Relaxed structures from a DFT study of B on Hf's site in HfO2 (P21/c)

They can include metastable forms and reference structures, such as a clean host or a free molecule. Learned potentials proposed many of the starting structures, and made any amorphous part.

A periodic cell (BHf47O96, net moment 1 μB), relaxed in HSE06:
144
Lattice="-4.2463 10.3485 -5.2284 4.2463 10.3485 5.2284 11.134 -5.1742 -5.2284" pbc="T T T"
Hf 7.794 7.529 -8.925
O 6.212 6.42 -7.959
O 6.703 3.901 -7.743
O 6.704 9.074 -7.726
O 8.529 1.688 -7.055
O 3.418 6.863 -7.046
O 8.521 6.888 -7.023
Hf 5.131 2.699 -6.782
Hf -0.015 7.998 -6.775
Hf 5.109 7.984 -6.743
Hf 2.165 10.572 -6.359
Hf 7.307 0.231 -6.308
Hf 2.22 5.406 -6.306
Hf 7.321 5.396 -6.339
Hf 7.359 10.555 -6.312
O 9.039 -0.873 -5.965
O 4.013 4.279 -6.007
O 9.03 4.283 -6.025
O -1.206 9.467 -6.011
O 3.917 9.47 -6.033
O 9.066 9.472 -6.034
O 5.694 1.207 -5.477
O 0.658 6.517 -5.357
O 10.906 11.666 -5.363
O 10.893 -3.844 -5.338
O 10.909 1.312 -5.347
O 5.788 6.546 -5.335
O 10.852 6.466 -5.321
O 0.645 11.689 -5.277
O 5.79 11.699 -5.345
O 6.041 3.934 -5.234
O 1.13 9.048 -5.13
O 6.241 9.05 -5.112
O 3.029 11.352 -4.574
O 8.14 0.983 -4.371
O 8.034 5.953 -4.388
O 2.956 6.062 -4.428
O -2.176 11.207 -4.412
O 8.09 11.215 -4.426
Hf 9.779 4.943 -4.162
Hf 4.657 10.148 -4.161
Hf 9.808 10.123 -4.152
Hf 9.868 -0.267 -4.134
Hf -0.451 10.141 -4.136
Hf 9.8 15.293 -4.14
Hf 4.647 4.959 -4.027
Hf 12.036 2.357 -3.707
Hf 12.013 7.544 -3.688
Hf 1.767 7.561 -3.705
Hf 6.894 7.552 -3.705
Hf 1.778 12.728 -3.7
Hf 6.905 12.716 -3.688
Hf 12.043 12.723 -3.719
O 8.661 3.188 -3.494
O 8.627 -1.703 -3.405
B 8.08 1.944 -3.408
O 3.429 3.477 -3.397
O -1.628 8.632 -3.407
O 8.632 8.612 -3.434
O 3.451 8.705 -3.398
O -1.634 13.806 -3.399
O 3.495 13.838 -3.393
O 8.619 13.794 -3.419
O 10.48 11.604 -2.777
O 10.485 1.229 -2.724
O 0.207 6.44 -2.741
O 10.453 6.416 -2.732
O 5.312 6.511 -2.735
O 0.202 11.606 -2.701
O 5.318 11.61 -2.738
O 5.341 16.767 -2.722
O 5.175 1.148 -2.574
O 5.849 -1.297 -2.503
O 0.654 3.927 -2.493
O 10.871 3.917 -2.485
O 0.673 9.093 -2.497
O 5.802 9.102 -2.508
O 10.92 9.109 -2.487
O 0.681 14.264 -2.49
O 5.828 14.267 -2.48
O 5.667 4.045 -2.429
O 7.772 1.609 -2.093
O 2.471 1.729 -1.798
O 12.772 1.717 -1.813
O 2.531 6.881 -1.836
O 7.648 6.87 -1.831
O 12.762 6.896 -1.809
O 2.541 12.017 -1.848
O 7.619 12.056 -1.821
O 2.533 17.226 -1.83
Hf 4.27 2.778 -1.558
Hf -0.904 2.813 -1.518
Hf -0.904 7.958 -1.528
Hf 4.236 7.994 -1.528
Hf 9.341 7.985 -1.514
Hf -0.886 13.143 -1.525
Hf 4.243 13.146 -1.526
Hf 9.427 2.827 -1.446
Hf 1.33 0.222 -1.089
Hf 1.363 5.385 -1.096
Hf 6.439 5.394 -1.095
Hf 11.593 5.408 -1.079
Hf 6.459 10.549 -1.074
Hf 1.328 10.559 -1.081
Hf 1.344 15.741 -1.099
O 3.043 4.287 -0.775
O 8.169 4.256 -0.818
O 13.294 4.294 -0.801
O 8.145 9.441 -0.796
O 3.024 9.459 -0.776
O 3.043 14.622 -0.784
O 4.892 6.513 -0.119
O 10.012 6.505 -0.113
O 4.874 11.676 -0.111
O 0.255 3.83 0.121
O 5.379 3.846 0.142
O 10.499 3.857 0.135
O 0.221 9.005 0.123
O 5.351 9.024 0.113
O 10.513 9.015 0.125
O 0.238 14.167 0.113
O 5.372 14.197 0.117
O 0.23 19.357 0.104
O 2.087 6.059 0.797
O 7.22 6.058 0.796
O 12.337 6.051 0.796
O 2.067 11.247 0.79
O 7.195 11.232 0.798
O 2.093 16.407 0.776
Hf 3.802 4.948 1.081
Hf 8.916 4.973 1.1
Hf 3.783 10.139 1.09
Hf 8.97 10.218 1.104
Hf 3.791 15.304 1.088
Hf 6.043 7.56 1.521
Hf 11.149 7.554 1.526
Hf 6.005 12.71 1.54
O 2.587 8.656 1.828
O 7.751 8.661 1.819
O 2.583 13.837 1.843
O 4.46 6.438 2.489
O 4.412 11.609 2.504
O 4.924 9.099 2.721
Hf 3.36 7.976 3.695

A periodic cell (BHf47O96, charge -1), relaxed in HSE06:
144
Lattice="-4.2463 10.3485 -5.2284 4.2463 10.3485 5.2284 11.134 -5.1742 -5.2284" pbc="T T T"
Hf 7.791 7.516 -8.904
O 6.201 6.41 -7.951
O 6.714 3.901 -7.773
O 6.698 9.074 -7.724
O 8.533 1.694 -7.051
O 3.414 6.862 -7.056
O 8.512 6.89 -7.017
Hf -0.013 7.989 -6.774
Hf 5.141 2.802 -6.704
Hf 5.106 7.978 -6.746
Hf 2.164 10.572 -6.359
Hf 7.288 0.254 -6.304
Hf 7.297 5.332 -6.297
Hf 2.222 5.385 -6.294
Hf 7.358 10.556 -6.309
O 9.034 -0.866 -5.967
O 3.832 4.221 -5.991
O 9.07 4.3 -6.033
O -1.204 9.466 -6.015
O 3.92 9.474 -6.037
O 9.064 9.478 -6.026
O 5.672 1.21 -5.47
O 10.898 11.67 -5.363
O 10.894 -3.844 -5.338
O 10.911 1.313 -5.345
O 0.635 6.518 -5.342
O 10.864 6.468 -5.318
O 5.784 6.557 -5.335
O 0.643 11.687 -5.278
O 5.792 11.701 -5.342
O 6.162 3.943 -5.248
O 1.135 9.045 -5.133
O 6.243 9.055 -5.111
O 3.028 11.354 -4.575
O 8.138 0.994 -4.372
O 8.062 5.975 -4.379
O 2.978 6.073 -4.437
O -2.175 11.203 -4.413
O 8.096 11.232 -4.43
Hf 9.785 4.945 -4.162
Hf 4.661 10.152 -4.163
Hf 9.862 -0.268 -4.136
Hf 4.715 4.897 -4.133
Hf -0.45 10.133 -4.137
Hf 9.808 10.135 -4.137
Hf 9.803 15.297 -4.141
Hf 12.038 2.356 -3.705
Hf 1.784 7.541 -3.715
Hf 6.893 7.548 -3.706
Hf 12.015 7.546 -3.689
Hf 1.766 12.724 -3.702
Hf 6.923 12.724 -3.662
Hf 12.031 12.723 -3.714
O 8.686 3.19 -3.49
O 8.622 -1.699 -3.407
B 8.079 1.958 -3.412
O 3.443 3.464 -3.406
O -1.625 8.623 -3.414
O 8.627 8.628 -3.424
O 3.454 8.708 -3.402
O -1.641 13.807 -3.397
O 3.472 13.842 -3.395
O 8.613 13.833 -3.383
O 5.323 6.493 -2.751
O 10.479 11.613 -2.764
O 10.488 1.227 -2.722
O 0.211 6.435 -2.736
O 10.459 6.418 -2.731
O 0.195 11.602 -2.701
O 5.317 11.612 -2.74
O 5.328 16.773 -2.734
O 5.172 1.142 -2.57
O 5.848 -1.298 -2.502
O 0.653 3.927 -2.487
O 10.882 3.918 -2.48
O 0.676 9.092 -2.499
O 5.805 9.104 -2.511
O 10.92 9.112 -2.481
O 0.67 14.261 -2.49
O 5.788 14.264 -2.492
O 5.671 4.034 -2.436
O 7.769 1.62 -2.097
O 2.538 12.01 -1.855
O 2.47 1.732 -1.8
O 12.776 1.715 -1.816
O 2.529 6.883 -1.833
O 7.65 6.869 -1.829
O 12.768 6.892 -1.811
O 7.635 12.047 -1.819
O 2.527 17.223 -1.828
Hf 4.272 2.787 -1.571
Hf -0.905 2.818 -1.514
Hf -0.897 7.959 -1.532
Hf 4.244 7.984 -1.54
Hf 9.339 7.989 -1.513
Hf -0.908 13.134 -1.52
Hf 4.232 13.147 -1.528
Hf 9.433 2.828 -1.444
Hf 1.334 0.226 -1.092
Hf 1.363 5.385 -1.095
Hf 6.43 5.389 -1.115
Hf 11.592 5.41 -1.076
Hf 1.329 10.553 -1.083
Hf 6.469 10.56 -1.081
Hf 1.333 15.738 -1.099
O 3.038 4.283 -0.773
O 8.169 4.254 -0.823
O 13.289 4.287 -0.796
O 8.139 9.43 -0.787
O 3.029 9.455 -0.781
O 3.023 14.617 -0.786
O 4.888 6.505 -0.128
O 10.011 6.505 -0.115
O 4.876 11.673 -0.119
O 0.25 3.828 0.127
O 5.375 3.845 0.139
O 10.501 3.861 0.139
O 0.24 9.003 0.126
O 5.351 9.014 0.109
O 10.51 9.018 0.127
O 0.231 14.171 0.121
O 5.331 14.192 0.126
O 0.231 19.357 0.093
O 2.088 6.059 0.798
O 7.212 6.056 0.789
O 12.341 6.062 0.786
O 7.186 11.223 0.803
O 2.075 11.25 0.786
O 2.078 16.401 0.778
Hf 3.801 4.943 1.081
Hf 8.908 4.969 1.1
Hf 3.792 10.139 1.083
Hf 8.968 10.22 1.103
Hf 3.782 15.309 1.09
Hf 6.046 7.557 1.516
Hf 11.143 7.551 1.528
Hf 6.01 12.718 1.535
O 2.59 8.659 1.827
O 7.748 8.656 1.821
O 2.58 13.838 1.848
O 4.457 6.437 2.485
O 4.412 11.61 2.5
O 4.926 9.101 2.717
Hf 3.362 7.98 3.692

A periodic cell (BHf47O96, net moment 1 μB), relaxed in DD-r2SCAN (22% exact exchange):
144
Lattice="-4.2408 10.328 -5.2028 4.2408 10.328 5.2028 11.0645 -5.164 -5.2028" pbc="T T T"
Hf 7.729 7.522 -8.886
O 6.156 6.412 -7.918
O 6.646 3.902 -7.699
O 6.655 9.061 -7.695
O 8.455 1.705 -7.005
O 3.37 6.869 -6.997
O 8.449 6.897 -6.975
Hf 5.075 2.699 -6.743
Hf -0.03 7.975 -6.739
Hf 5.067 7.963 -6.712
Hf 7.248 0.234 -6.276
Hf 2.204 5.381 -6.273
Hf 7.277 5.391 -6.313
Hf 2.137 10.548 -6.33
Hf 7.304 10.531 -6.283
O 8.986 -0.852 -5.951
O 3.999 4.302 -5.991
O 8.985 4.295 -6.012
O -1.205 9.464 -5.997
O 3.894 9.467 -6.021
O 9.019 9.475 -6.023
O 5.641 1.213 -5.443
O 10.818 -3.832 -5.308
O 10.833 1.313 -5.316
O 0.635 6.503 -5.325
O 5.739 6.521 -5.307
O 10.779 6.459 -5.291
O 10.829 11.648 -5.331
O 0.621 11.667 -5.252
O 5.74 11.676 -5.315
O 6.045 3.905 -5.18
O 1.116 9.027 -5.108
O 6.202 9.024 -5.094
O 2.992 11.315 -4.538
O 7.975 5.931 -4.355
O 2.916 6.033 -4.386
O -2.192 11.168 -4.375
O 8.022 11.172 -4.386
O 8.07 0.971 -4.337
Hf 9.806 -0.261 -4.116
Hf 9.719 4.937 -4.138
Hf -0.46 10.124 -4.117
Hf 4.625 10.129 -4.142
Hf 9.749 10.108 -4.131
Hf 9.741 15.269 -4.117
Hf 4.616 4.953 -4.013
Hf 11.964 2.357 -3.689
Hf 1.745 7.549 -3.688
Hf 6.85 7.539 -3.687
Hf 11.942 7.535 -3.671
Hf 1.757 12.706 -3.683
Hf 6.857 12.694 -3.672
Hf 11.97 12.702 -3.699
O 8.609 3.177 -3.492
O 8.585 -1.713 -3.404
B 8.015 1.943 -3.391
O 3.418 3.452 -3.4
O -1.62 8.6 -3.405
O 8.594 8.576 -3.436
O 3.435 8.671 -3.397
O 8.579 13.748 -3.42
O -1.621 13.762 -3.4
O 3.479 13.795 -3.391
O 10.412 11.582 -2.757
O 10.416 1.227 -2.707
O 0.191 6.426 -2.722
O 10.389 6.401 -2.714
O 5.272 6.496 -2.718
O 0.187 11.582 -2.686
O 5.277 11.583 -2.721
O 5.303 16.732 -2.705
O 5.141 1.145 -2.565
O 5.817 -1.292 -2.494
O 0.65 3.922 -2.487
O 10.816 3.909 -2.48
O 0.668 9.078 -2.489
O 5.773 9.085 -2.502
O 10.865 9.095 -2.48
O 0.677 14.239 -2.484
O 5.798 14.239 -2.476
O 5.646 4.035 -2.428
O 7.716 1.621 -2.073
O 2.445 1.744 -1.774
O 12.688 1.735 -1.785
O 2.498 6.888 -1.808
O 7.595 6.872 -1.808
O 12.68 6.902 -1.783
O 2.51 12.012 -1.823
O 7.56 12.053 -1.795
O 2.503 17.209 -1.805
Hf 4.249 2.771 -1.555
Hf -0.904 2.807 -1.511
Hf -0.901 7.94 -1.52
Hf 4.211 7.975 -1.519
Hf 9.294 7.967 -1.508
Hf -0.882 13.117 -1.518
Hf 4.219 13.118 -1.518
Hf 9.379 2.818 -1.441
Hf 1.321 0.22 -1.084
Hf 1.351 5.372 -1.092
Hf 6.404 5.379 -1.093
Hf 11.532 5.395 -1.075
Hf 1.315 10.536 -1.075
Hf 6.42 10.524 -1.071
Hf 1.331 15.708 -1.094
O 3.04 4.298 -0.791
O 8.137 4.261 -0.829
O 13.241 4.307 -0.813
O 8.113 9.439 -0.812
O 3.019 9.46 -0.787
O 3.038 14.612 -0.796
O 4.862 6.501 -0.115
O 9.957 6.495 -0.108
O 4.842 11.655 -0.107
O 0.258 3.824 0.113
O 5.36 3.836 0.133
O 10.454 3.848 0.128
O 0.227 8.987 0.119
O 5.33 9.003 0.108
O 10.466 8.998 0.119
O 0.245 14.141 0.108
O 5.352 14.165 0.111
O 0.235 19.32 0.103
O 2.064 6.028 0.811
O 7.174 6.029 0.807
O 12.265 6.022 0.808
O 2.046 11.207 0.805
O 7.146 11.189 0.809
O 2.071 16.36 0.789
Hf 3.789 4.944 1.074
Hf 8.878 4.967 1.096
Hf 3.769 10.123 1.086
Hf 8.927 10.198 1.099
Hf 3.779 15.279 1.081
Hf 6.017 7.548 1.514
Hf 11.096 7.542 1.518
Hf 5.979 12.688 1.532
O 2.593 8.62 1.803
O 7.731 8.624 1.795
O 2.588 13.794 1.818
O 4.438 6.424 2.482
O 4.392 11.585 2.497
O 4.914 9.084 2.705
Hf 3.355 7.959 3.679

A periodic cell (BHf47O96, charge -1), relaxed in DD-r2SCAN (22% exact exchange):
144
Lattice="-4.2408 10.328 -5.2028 4.2408 10.328 5.2028 11.0645 -5.164 -5.2028" pbc="T T T"
Hf 7.728 7.506 -8.863
O 6.144 6.399 -7.909
O 6.667 3.898 -7.739
O 6.651 9.06 -7.692
O 8.463 1.71 -7.005
O 3.367 6.868 -7.007
O 8.438 6.897 -6.965
Hf 5.102 2.794 -6.671
Hf -0.029 7.971 -6.739
Hf 5.067 7.959 -6.713
Hf 7.236 0.254 -6.274
Hf 7.246 5.32 -6.268
Hf 2.194 5.373 -6.264
Hf 2.139 10.55 -6.33
Hf 7.305 10.533 -6.279
O 8.985 -0.847 -5.952
O 3.817 4.236 -5.983
O 9.024 4.311 -6.02
O -1.2 9.466 -6.001
O 3.899 9.473 -6.023
O 9.02 9.482 -6.016
O 5.627 1.211 -5.437
O 10.822 -3.832 -5.308
O 10.837 1.315 -5.314
O 0.612 6.508 -5.311
O 5.736 6.542 -5.306
O 10.792 6.461 -5.287
O 0.622 11.666 -5.252
O 5.745 11.68 -5.312
O 10.825 11.651 -5.332
O 6.13 3.928 -5.221
O 1.123 9.026 -5.111
O 6.207 9.034 -5.092
O 2.993 11.318 -4.54
O 2.941 6.046 -4.4
O -2.189 11.164 -4.375
O 8.032 11.19 -4.391
O 8.073 0.982 -4.34
O 7.999 5.948 -4.343
Hf 9.804 -0.261 -4.117
Hf 4.688 4.891 -4.114
Hf 9.725 4.938 -4.139
Hf -0.455 10.117 -4.116
Hf 4.632 10.135 -4.143
Hf 9.752 10.12 -4.117
Hf 9.748 15.271 -4.122
Hf 11.968 2.357 -3.688
Hf 1.765 7.53 -3.697
Hf 6.851 7.536 -3.69
Hf 11.945 7.536 -3.671
Hf 1.748 12.704 -3.684
Hf 11.963 12.702 -3.698
Hf 6.88 12.703 -3.645
O 8.64 3.179 -3.487
O 8.582 -1.709 -3.406
B 8.017 1.959 -3.397
O 3.432 3.442 -3.407
O -1.611 8.59 -3.414
O 8.593 8.591 -3.426
O 3.441 8.676 -3.4
O -1.627 13.761 -3.398
O 3.46 13.799 -3.393
O 8.578 13.786 -3.386
O 10.423 1.226 -2.705
O 0.199 6.421 -2.718
O 10.396 6.403 -2.712
O 5.286 6.478 -2.733
O 0.183 11.578 -2.685
O 5.281 11.587 -2.721
O 10.416 11.592 -2.746
O 5.29 16.739 -2.715
O 5.14 1.14 -2.561
O 5.818 -1.291 -2.494
O 0.651 3.921 -2.48
O 10.83 3.91 -2.475
O 0.674 9.077 -2.491
O 5.779 9.088 -2.505
O 10.868 9.098 -2.475
O 0.668 14.236 -2.483
O 5.762 14.239 -2.485
O 5.651 4.024 -2.431
O 7.715 1.633 -2.078
O 2.446 1.747 -1.776
O 12.695 1.734 -1.789
O 2.5 6.889 -1.807
O 7.599 6.873 -1.806
O 12.688 6.899 -1.786
O 2.509 12.006 -1.829
O 7.583 12.043 -1.794
O 2.498 17.208 -1.803
Hf 4.254 2.78 -1.566
Hf -0.901 2.811 -1.507
Hf -0.892 7.942 -1.524
Hf 4.223 7.966 -1.532
Hf 9.295 7.97 -1.506
Hf -0.904 13.106 -1.512
Hf 4.211 13.119 -1.52
Hf 9.387 2.819 -1.439
Hf 1.326 0.224 -1.088
Hf 1.354 5.372 -1.09
Hf 6.398 5.375 -1.111
Hf 11.534 5.397 -1.072
Hf 1.319 10.53 -1.076
Hf 6.436 10.537 -1.078
Hf 1.323 15.704 -1.094
O 3.036 4.293 -0.786
O 8.141 4.26 -0.832
O 13.239 4.3 -0.811
O 8.111 9.429 -0.803
O 3.027 9.456 -0.792
O 3.022 14.608 -0.798
O 4.86 6.494 -0.123
O 9.958 6.495 -0.11
O 4.848 11.654 -0.113
O 0.256 3.822 0.121
O 5.358 3.836 0.132
O 10.459 3.852 0.132
O 0.246 8.985 0.122
O 5.334 8.995 0.102
O 10.467 9 0.121
O 0.239 14.144 0.115
O 5.316 14.163 0.12
O 0.239 19.319 0.087
O 2.068 6.028 0.811
O 7.17 6.027 0.8
O 12.273 6.033 0.798
O 2.057 11.211 0.801
O 7.141 11.182 0.814
O 2.059 16.352 0.79
Hf 3.789 4.938 1.075
Hf 8.872 4.963 1.095
Hf 3.781 10.123 1.078
Hf 8.929 10.2 1.098
Hf 3.772 15.283 1.084
Hf 6.021 7.545 1.507
Hf 11.094 7.539 1.519
Hf 5.987 12.697 1.527
O 2.599 8.623 1.801
O 7.73 8.621 1.796
O 2.588 13.794 1.823
O 4.437 6.424 2.477
O 4.396 11.587 2.494
O 4.919 9.086 2.698
Hf 3.36 7.962 3.673

A periodic cell (BHf47O96, net moment 1 μB), relaxed in r2SCAN:
144
Lattice="-4.2421 10.3633 -5.2226 4.2421 10.3633 5.2226 11.0983 -5.1817 -5.2226" pbc="T T T"
Hf 7.758 7.539 -8.915
O 6.175 6.427 -7.947
O 6.685 3.911 -7.737
O 6.686 9.091 -7.72
O 8.489 1.71 -7.031
O 3.388 6.893 -7.021
O 8.477 6.918 -6.995
Hf 5.116 2.714 -6.762
Hf -0.022 8.014 -6.765
Hf 5.09 7.997 -6.735
Hf 7.277 0.238 -6.301
Hf 2.198 5.419 -6.3
Hf 7.29 5.4 -6.331
Hf 7.33 10.572 -6.308
O 9.017 -0.856 -5.976
O 3.972 4.292 -6.026
O 9.011 4.306 -6.036
O -1.199 9.501 -6.024
O 3.912 9.502 -6.046
O 9.049 9.509 -6.048
O 5.666 1.22 -5.459
O 10.86 11.687 -5.354
O 10.848 -3.845 -5.329
O 10.864 1.318 -5.338
O 0.637 6.531 -5.346
O 10.807 6.479 -5.312
O 5.751 6.553 -5.326
O 0.627 11.709 -5.274
O 5.759 11.718 -5.336
O 6.04 3.942 -5.228
O 1.13 9.059 -5.126
O 6.229 9.058 -5.11
O 3.006 11.351 -4.55
O 8.097 0.971 -4.353
O 7.996 5.946 -4.365
O 2.934 6.055 -4.406
O -2.188 11.205 -4.388
O 8.051 11.212 -4.4
Hf 9.748 4.948 -4.152
Hf 4.646 10.16 -4.155
Hf 9.838 -0.267 -4.129
Hf 9.781 10.137 -4.145
Hf -0.452 10.154 -4.13
Hf 9.773 15.315 -4.134
Hf 4.643 4.958 -4.033
Hf 11.997 2.36 -3.705
Hf 1.756 7.57 -3.703
Hf 6.869 7.561 -3.703
Hf 11.973 7.554 -3.686
Hf 1.765 12.745 -3.698
Hf 6.883 12.734 -3.684
Hf 12.003 12.741 -3.717
O 8.636 3.19 -3.506
O 8.619 8.604 -3.452
O 8.609 -1.721 -3.42
B 8.04 1.95 -3.404
O 3.431 3.464 -3.414
O -1.616 8.626 -3.424
O 3.449 8.7 -3.413
O -1.622 13.807 -3.415
O 3.492 13.841 -3.407
O 8.607 13.796 -3.433
O 10.44 11.62 -2.768
O 10.445 1.229 -2.718
O 0.194 6.446 -2.735
O 10.413 6.421 -2.726
O 5.286 6.512 -2.73
O 0.188 11.62 -2.697
O 5.293 11.623 -2.732
O 5.311 16.792 -2.717
O 5.153 1.151 -2.577
O 5.839 -1.294 -2.502
O 0.659 3.935 -2.492
O 10.849 3.923 -2.486
O 0.679 9.109 -2.496
O 5.795 9.116 -2.509
O 10.898 9.126 -2.488
O 0.685 14.288 -2.492
O 5.817 14.292 -2.481
O 5.671 4.044 -2.438
O 7.734 1.63 -2.078
O 12.723 1.742 -1.79
O 2.456 1.75 -1.778
O 2.51 6.912 -1.814
O 7.616 6.899 -1.81
O 12.714 6.926 -1.787
O 2.52 12.055 -1.826
O 7.587 12.096 -1.797
O 2.512 17.271 -1.808
Hf 4.263 2.785 -1.558
Hf -0.901 2.821 -1.513
Hf -0.898 7.971 -1.524
Hf 4.227 8.006 -1.524
Hf 9.32 8 -1.512
Hf -0.885 13.163 -1.521
Hf 4.233 13.167 -1.522
Hf 9.406 2.834 -1.445
Hf 1.323 0.227 -1.09
Hf 6.393 0.227 -1.131
Hf 1.355 5.395 -1.097
Hf 6.42 5.404 -1.099
Hf 11.559 5.418 -1.08
Hf 1.319 10.576 -1.08
Hf 6.438 10.568 -1.077
Hf 1.334 15.765 -1.101
O 3.047 4.312 -0.795
O 8.156 4.277 -0.834
O 13.271 4.322 -0.82
O 3.028 9.492 -0.794
O 8.135 9.475 -0.819
O 3.046 14.663 -0.803
O 4.871 6.524 -0.118
O 9.977 6.519 -0.11
O 4.852 11.697 -0.109
O 0.263 3.835 0.119
O 5.376 3.849 0.134
O 10.483 3.862 0.133
O 0.231 9.016 0.121
O 5.348 9.034 0.109
O 10.494 9.028 0.122
O 0.248 14.186 0.11
O 5.366 14.216 0.116
O 0.24 19.384 0.1
O 2.07 6.048 0.817
O 7.19 6.049 0.812
O 12.294 6.042 0.813
O 2.052 11.244 0.81
O 7.165 11.228 0.815
O 2.075 16.412 0.794
Hf 3.797 4.954 1.081
Hf 8.898 4.978 1.101
Hf 3.78 10.152 1.091
Hf 8.95 10.23 1.106
Hf 3.785 15.325 1.09
Hf 6.027 7.569 1.517
Hf 11.118 7.564 1.521
Hf 5.99 12.728 1.536
O 2.596 8.649 1.806
O 7.745 8.655 1.797
O 2.59 13.839 1.823
O 4.441 6.445 2.488
O 4.395 11.624 2.504
O 4.925 9.116 2.715
Hf 3.36 7.99 3.693

A periodic cell (BHf47O96, charge -1), relaxed in r2SCAN:
144
Lattice="-4.2421 10.3633 -5.2226 4.2421 10.3633 5.2226 11.0983 -5.1817 -5.2226" pbc="T T T"
Hf 7.758 7.527 -8.898
O 6.167 6.418 -7.94
O 6.698 3.911 -7.765
O 6.683 9.091 -7.718
O 8.494 1.717 -7.028
O 3.387 6.892 -7.031
O 8.47 6.921 -6.989
Hf -0.017 8.004 -6.764
Hf 5.126 2.807 -6.695
Hf 5.09 7.992 -6.737
Hf 7.261 0.26 -6.299
Hf 7.27 5.342 -6.294
Hf 2.208 5.397 -6.29
Hf 7.33 10.574 -6.305
O 9.013 -0.85 -5.977
O 3.834 4.251 -6.008
O 9.051 4.325 -6.045
O -1.195 9.5 -6.027
O 3.916 9.506 -6.05
O 9.048 9.514 -6.041
O 5.646 1.218 -5.456
O 10.855 11.691 -5.354
O 10.852 -3.845 -5.33
O 10.867 1.32 -5.337
O 0.618 6.531 -5.334
O 10.822 6.482 -5.31
O 5.753 6.565 -5.328
O 0.627 11.707 -5.275
O 5.763 11.722 -5.334
O 6.157 3.939 -5.235
O 1.137 9.056 -5.129
O 6.233 9.064 -5.109
O 3.006 11.353 -4.552
O 8.097 0.983 -4.355
O 8.025 5.968 -4.358
O 2.956 6.065 -4.415
O -2.184 11.202 -4.39
O 8.059 11.228 -4.405
Hf 9.755 4.951 -4.154
Hf 4.65 10.164 -4.157
Hf 9.834 -0.267 -4.131
Hf 4.707 4.903 -4.128
Hf -0.448 10.146 -4.131
Hf 9.783 10.149 -4.131
Hf 9.778 15.319 -4.136
Hf 12 2.36 -3.704
Hf 1.773 7.55 -3.714
Hf 6.87 7.557 -3.706
Hf 11.977 7.556 -3.687
Hf 1.756 12.742 -3.7
Hf 6.9 12.741 -3.661
Hf 11.994 12.74 -3.714
O 8.662 3.193 -3.502
O 8.607 -1.716 -3.422
B 8.041 1.964 -3.408
O 3.446 3.452 -3.423
O -1.611 8.619 -3.43
O 8.616 8.62 -3.442
O 3.454 8.704 -3.416
O -1.627 13.808 -3.413
O 3.472 13.844 -3.409
O 8.601 13.833 -3.401
O 10.44 11.63 -2.758
O 10.45 1.228 -2.717
O 0.2 6.442 -2.731
O 10.421 6.425 -2.725
O 5.299 6.498 -2.746
O 0.184 11.617 -2.698
O 5.293 11.625 -2.734
O 5.304 16.796 -2.728
O 5.153 1.147 -2.575
O 5.84 -1.294 -2.502
O 0.661 3.935 -2.487
O 10.862 3.924 -2.482
O 0.683 9.109 -2.499
O 5.8 9.118 -2.512
O 10.901 9.13 -2.482
O 0.677 14.285 -2.491
O 5.782 14.289 -2.492
O 5.675 4.035 -2.44
O 7.734 1.641 -2.082
O 12.729 1.741 -1.793
O 2.457 1.753 -1.781
O 2.511 6.912 -1.812
O 7.621 6.897 -1.811
O 12.721 6.923 -1.79
O 2.518 12.049 -1.832
O 7.603 12.086 -1.797
O 2.508 17.268 -1.808
Hf 4.268 2.794 -1.569
Hf -0.9 2.826 -1.51
Hf -0.89 7.974 -1.528
Hf 4.237 7.997 -1.536
Hf 9.32 8.003 -1.511
Hf -0.903 13.155 -1.516
Hf 4.225 13.169 -1.524
Hf 9.414 2.836 -1.443
Hf 1.329 0.231 -1.094
Hf 6.394 0.227 -1.133
Hf 1.358 5.395 -1.096
Hf 6.413 5.399 -1.116
Hf 11.56 5.421 -1.078
Hf 1.323 10.571 -1.083
Hf 6.45 10.578 -1.084
Hf 1.327 15.763 -1.1
O 3.043 4.308 -0.792
O 8.158 4.275 -0.837
O 13.269 4.315 -0.817
O 3.035 9.489 -0.799
O 8.129 9.463 -0.809
O 3.029 14.659 -0.804
O 4.868 6.516 -0.126
O 9.977 6.518 -0.113
O 4.856 11.694 -0.115
O 0.26 3.834 0.124
O 5.373 3.848 0.134
O 10.488 3.866 0.136
O 0.25 9.015 0.124
O 5.349 9.025 0.105
O 10.494 9.031 0.123
O 0.243 14.19 0.117
O 5.331 14.211 0.124
O 0.243 19.384 0.091
O 2.074 6.049 0.816
O 7.186 6.047 0.806
O 12.301 6.053 0.804
O 2.062 11.248 0.806
O 7.159 11.22 0.819
O 2.064 16.407 0.796
Hf 3.798 4.949 1.081
Hf 8.893 4.975 1.101
Hf 3.79 10.153 1.084
Hf 8.951 10.233 1.104
Hf 3.781 15.33 1.09
Hf 6.032 7.567 1.511
Hf 11.114 7.561 1.523
Hf 5.997 12.735 1.531
O 2.601 8.652 1.805
O 7.744 8.651 1.799
O 2.59 13.841 1.827
O 4.44 6.445 2.484
O 4.398 11.626 2.501
O 4.929 9.119 2.711
Hf 3.364 7.994 3.689
